Relaxed crystal structures

C2S2Cl4 (P21/c), relaxed in r2SCAN+D4:
{"group": "P2_1/c", "cell": {"a": 6.331, "b": 6.003, "c": 9.423, "beta": 98.9}, "sites": [["C", "4e", 0.1704, 0.0848, 0.0501], ["S", "4e", 0.0847, 0.5668, 0.384], ["Cl", "4e", 0.2533, 0.1375, 0.5227], ["Cl", "4e", 0.382, 0.5495, 0.6664]]}

C2N2Cl4 (P-1), relaxed in r2SCAN+D4:
{"group": "P-1", "cell": {"a": 3.792, "b": 5.762, "c": 8.808, "alpha": 73.04, "beta": 95.74, "gamma": 119.55}, "sites": [["N", "2i", 0.0003, 0.9128, 0.0722], ["C", "2i", 0.0213, 0.0007, 0.1913], ["Cl", "2i", 0.0522, 0.3092, 0.1874], ["Cl", "2i", 0.0211, 0.7963, 0.3761]]}

B3N3Cl6 (R3), relaxed in r2SCAN+D4:
{"group": "R3", "cell": {"a": 8.817, "c": 10.004}, "sites": [["B", "9b", 0.1891, 0.0651, 0], ["N", "9b", 0.1186, 0.181, 0.0007], ["Cl", "9b", 0.4132, 0.1412, -0.0041], ["Cl", "9b", 0.2646, 0.4012, 1.0015]]}

(Se3S3)(Cl2)3 (R3), relaxed in r2SCAN+D4:
{"group": "R3", "cell": {"a": 11.855, "c": 9.192}, "sites": [["Se", "9b", 0.1761, 0.0301, 0.561], ["S", "9b", 0.1496, 0.1795, 0.447], ["Cl", "9b", 0.4064, 0.0831, 0.4465], ["Cl", "9b", 0.5922, 0.1241, 0.3737]]}

(Se3S3)(Cl2)3 (I4), relaxed in r2SCAN+D4:
{"group": "I4", "cell": {"a": 15.502, "c": 4.237}, "sites": [["S", "8c", 0.1551, 0.0342, 0.629], ["Se", "8c", 0.0897, 0.1403, 0.3793], ["Cl", "8c", 0.311, 0.0901, 0.3124], ["Cl", "8c", 0.4248, 0.1285, 0.1136]]}

(Se3S3)(Cl2)3 (R3), relaxed in r2SCAN+D4:
{"group": "R3", "cell": {"a": 17.149, "c": 5.257}, "sites": [["Se", "9b", 0.1266, 0.0243, 0.626], ["S", "9b", 0.1012, 0.1255, 0.4382], ["Cl", "9b", 0.2459, 0.0707, 0.251], ["Cl", "9b", 0.3368, 0.1139, -0.0622]]}

(Se3S3)(Cl2)3 (P1), relaxed in r2SCAN+D4:
{"group": "P1", "cell": {"a": 10.635, "b": 10.526, "c": 4.187, "alpha": 82.67, "beta": 82.39, "gamma": 118.1}, "sites": [["Se", "1a", 0.1373, 0.9153, 0.102], ["Se", "1a", 0.2246, 0.1495, 0.7538], ["Se", "1a", 0.0684, 0.2223, 0.0321], ["S", "1a", 0.8566, 0.0662, 0.9215], ["S", "1a", 0.7982, 0.8681, 0.2234], ["S", "1a", 0.9202, 0.7914, 0.9791], ["Cl", "1a", 0.3887, 0.956, 0.6419], ["Cl", "1a", 0.5942, 0.0252, 0.3539], ["Cl", "1a", 0.0296, 0.4256, 0.6409], ["Cl", "1a", 0.9609, 0.5652, 0.4103], ["Cl", "1a", 0.4254, 0.4007, 0.96], ["Cl", "1a", 0.5625, 0.6076, 0.0486]]}

SbOCl2 (P-1), relaxed in r2SCAN+D4:
{"group": "P-1", "cell": {"a": 3.617, "b": 6.828, "c": 8.904, "alpha": 65.93, "beta": 93.59, "gamma": 104.19}, "sites": [["Sb", "2i", 0.3351, 0.2, 1.0208], ["O", "2i", 0.7646, -0.0074, 0.1051], ["Cl", "2i", 0.9299, 0.4457, 0.7933], ["Cl", "2i", 0.565, -0.0424, 0.4113]]}

NOCl2 (P-1), relaxed in r2SCAN+D3:
{"group": "P-1", "cell": {"a": 4.886, "b": 5.029, "c": 7.672, "alpha": 89.88, "beta": 87.75, "gamma": 69.87}, "sites": [["N", "2i", 0.1451, 0.277, 0.1645], ["Cl", "2i", 0.0903, 0.0841, 0.5974], ["Cl", "2i", 0.3117, 0.3416, 0.8496], ["O", "2i", 0.2847, 0.3263, 0.2594]]}

NOCl2 (P21), relaxed in r2SCAN+D3:
{"group": "P2_1", "cell": {"a": 9.035, "b": 6.164, "c": 6.312, "beta": 86.5}, "sites": [["Cl", "2a", 0.2348, 0, -0.147], ["Cl", "2a", 0.0206, 0.1247, -0.1296], ["Cl", "2a", 0.5028, 0.8355, -0.1867], ["Cl", "2a", 0.2128, 0.5407, 0.5606], ["N", "2a", 0.5534, 0.9517, 0.2208], ["O", "2a", 0.4666, -0.1293, 0.3223], ["N", "2a", 0.0992, 0.2727, 0.4239], ["O", "2a", 0.1738, 0.1379, 0.3682]]}

NOCl2 (P21), relaxed in r2SCAN+D4:
{"group": "P2_1", "cell": {"a": 9.049, "b": 6.181, "c": 6.328, "beta": 86.75}, "sites": [["Cl", "2a", 0.235, 0, -0.1476], ["Cl", "2a", 0.0217, 0.1258, -0.1292], ["Cl", "2a", 0.5024, 0.8343, -0.1873], ["Cl", "2a", 0.2132, 0.5408, 0.5602], ["N", "2a", 0.5528, 0.9534, 0.2206], ["O", "2a", 0.466, -0.1276, 0.3211], ["N", "2a", 0.0991, 0.2753, 0.4239], ["O", "2a", 0.1731, 0.1402, 0.3686]]}

NOCl2 (P21), relaxed in PBE+D3:
{"group": "P2_1", "cell": {"a": 9.214, "b": 6.294, "c": 6.366, "beta": 88.57}, "sites": [["Cl", "2a", 0.2521, 0, -0.1579], ["Cl", "2a", 0.0355, 0.1161, -0.1455], ["Cl", "2a", 0.5071, 0.8573, -0.1871], ["Cl", "2a", 0.2149, 0.5476, 0.5683], ["N", "2a", 0.5513, 0.977, 0.2262], ["O", "2a", 0.4665, -0.1058, 0.3237], ["N", "2a", 0.0978, 0.2806, 0.4345], ["O", "2a", 0.1698, 0.1549, 0.362]]}
